Relaxed structures: monolayer WSSe (S side down) on Y(10-10)

The learned potential PET-MAD placed the sheet on the contact. DFT then relaxed the sheet and the contact's outer planes.

The sheet on a slab of the contact (S16Se16W16Y42), relaxed in r2SCAN+rVV10:
90
Lattice="0 5.5997 0 -25.8639 0 0 0 0 26.5264" pbc="T T F"
Y -24.017 2.8 6.925
Y -20.322 2.8 6.925
Y -16.627 2.8 6.925
Y -12.932 2.8 6.925
Y -9.237 2.8 6.925
Y -5.542 2.8 6.925
Y -1.847 2.8 6.925
Y -22.169 0 7.983
Y -18.474 0 7.983
Y -14.779 0 7.983
Y -11.085 0 7.983
Y -7.39 0 7.983
Y -3.695 0 7.983
Y 0 0 7.983
Y -22.169 2.8 10.008
Y -18.474 2.8 10.008
Y -14.779 2.8 10.008
Y -11.085 2.8 10.008
Y -7.39 2.8 10.008
Y -3.695 2.8 10.008
Y 0 2.8 10.008
Y -24.017 0 10.946
Y -20.322 0 10.946
Y -16.627 0 10.946
Y -12.932 0 10.946
Y -9.237 0 10.946
Y -5.542 0 10.946
Y -1.847 0 10.946
Y -5.671 2.825 13.198
Y -1.717 2.825 13.197
Y -20.173 2.683 13.291
Y -16.624 2.677 13.318
Y -13.076 2.683 13.293
Y -23.8 2.716 13.358
Y -9.447 2.717 13.352
Y -18.414 5.42 13.699
Y -14.834 5.421 13.701
Y -21.964 5.414 13.76
Y -11.284 5.413 13.759
Y -25.618 5.586 14.016
Y -7.635 5.585 14.017
Y -3.695 0.137 14.056
S -18.355 1.874 15.389
S -14.895 1.876 15.393
S -21.727 1.855 15.453
S -11.518 1.855 15.451
S -16.624 4.516 15.568
S -20.046 4.515 15.653
S -13.201 4.515 15.654
S -23.362 4.51 15.844
S -9.884 4.508 15.843
S -5.221 1.718 15.915
S -2.16 1.717 15.912
S -24.89 1.836 15.901
S -8.356 1.837 15.902
S -6.724 4.438 16.197
S -0.657 4.438 16.198
S -3.69 4.413 16.353
W -18.268 0.04 17.077
W -14.979 0.039 17.076
W -16.629 2.554 17.071
W -21.6 0.067 17.242
W -11.645 0.068 17.243
W -20.011 2.503 17.159
W -13.23 2.502 17.159
W -10.202 2.548 17.373
W -23.045 2.55 17.373
W -24.811 5.578 17.495
W -8.435 5.578 17.494
W -5.284 0.02 17.723
W -2.097 0.023 17.723
W -6.764 2.515 17.65
W -0.619 2.513 17.65
W -3.689 2.436 17.757
Se -19.857 4.542 18.735
Se -16.623 4.549 18.672
Se -13.389 4.542 18.733
Se -18.249 1.801 18.838
Se -14.999 1.804 18.833
Se -23.059 4.536 18.991
Se -10.187 4.535 18.991
Se -21.429 1.739 19.093
Se -11.817 1.738 19.096
Se -24.65 1.782 19.235
Se -8.596 1.782 19.235
Se -6.948 4.503 19.277
Se -0.433 4.503 19.277
Se -3.69 4.487 19.381
Se -5.318 1.725 19.566
Se -2.063 1.725 19.568

The sheet on a slab of the contact (S16Se16W16Y56), relaxed in r2SCAN+rVV10:
104
Lattice="0 5.5997 0 -25.8639 0 0 0 0 29.7996" pbc="T T F"
Y -22.169 2.8 6.978
Y -18.474 2.8 6.978
Y -14.779 2.8 6.978
Y -11.085 2.8 6.978
Y -7.39 2.8 6.978
Y -3.695 2.8 6.978
Y 0 2.8 6.978
Y -24.017 0 8.089
Y -20.322 0 8.089
Y -16.627 0 8.089
Y -12.932 0 8.089
Y -9.237 0 8.089
Y -5.542 0 8.089
Y -1.847 0 8.089
Y -24.017 2.8 10.036
Y -20.322 2.8 10.036
Y -16.627 2.8 10.036
Y -12.932 2.8 10.036
Y -9.237 2.8 10.036
Y -5.542 2.8 10.036
Y -1.847 2.8 10.036
Y -22.169 0 11.1
Y -18.474 0 11.1
Y -14.779 0 11.1
Y -11.085 0 11.1
Y -7.39 0 11.1
Y -3.695 0 11.1
Y 0 0 11.1
Y -22.169 2.8 13.357
Y -18.474 2.8 13.357
Y -14.779 2.8 13.357
Y -11.085 2.8 13.357
Y -7.39 2.8 13.357
Y -3.695 2.8 13.357
Y 0 2.8 13.357
Y -24.017 0 14.195
Y -20.322 0 14.195
Y -16.627 0 14.195
Y -12.932 0 14.195
Y -9.237 0 14.195
Y -5.542 0 14.195
Y -1.847 0 14.195
Y -9.238 2.864 16.421
Y -23.94 2.679 16.505
Y -20.41 2.679 16.506
Y -13.104 2.809 16.513
Y -5.386 2.805 16.51
Y -16.787 2.708 16.559
Y -1.702 2.707 16.551
Y -25.732 5.398 16.937
Y -18.619 5.4 16.941
Y -22.175 5.449 16.965
Y -15.044 5.52 17.127
Y -3.442 5.516 17.118
Y -11.208 0.124 17.285
Y -7.274 0.118 17.283
S -25.595 1.851 18.601
S -18.766 1.85 18.608
S -22.179 1.91 18.677
S -23.898 4.506 18.851
S -20.46 4.506 18.855
S -9.256 1.641 19.031
S -15.523 1.819 19.005
S -2.98 1.822 18.99
S -17.101 4.486 18.963
S -1.396 4.487 18.953
S -6.161 1.757 19.243
S -13.852 4.462 19.23
S -4.655 4.463 19.216
S -12.346 1.754 19.25
S -10.747 4.376 19.521
S -7.764 4.376 19.514
W -22.182 0.044 20.298
W -25.493 0.08 20.398
W -18.87 0.078 20.405
W -23.975 2.504 20.353
W -20.39 2.505 20.357
W -17.379 2.498 20.512
W -1.123 2.497 20.502
W -15.578 5.54 20.604
W -2.926 5.544 20.591
W -14.037 2.627 20.765
W -4.465 2.629 20.752
W -6.075 5.51 20.846
W -12.432 5.509 20.858
W -9.253 0.03 20.966
W -10.726 2.424 20.958
W -7.784 2.423 20.951
Se -23.796 4.538 21.928
Se -20.572 4.538 21.93
Se -22.184 1.828 22.031
Se -17.366 4.522 22.101
Se -1.138 4.523 22.089
Se -25.386 1.736 22.27
Se -18.983 1.735 22.276
Se -2.725 1.746 22.339
Se -15.779 1.745 22.351
Se -14.135 4.528 22.423
Se -4.369 4.531 22.408
Se -12.506 1.728 22.605
Se -5.997 1.729 22.593
Se -10.856 4.451 22.577
Se -7.645 4.451 22.569
Se -9.25 1.663 22.871
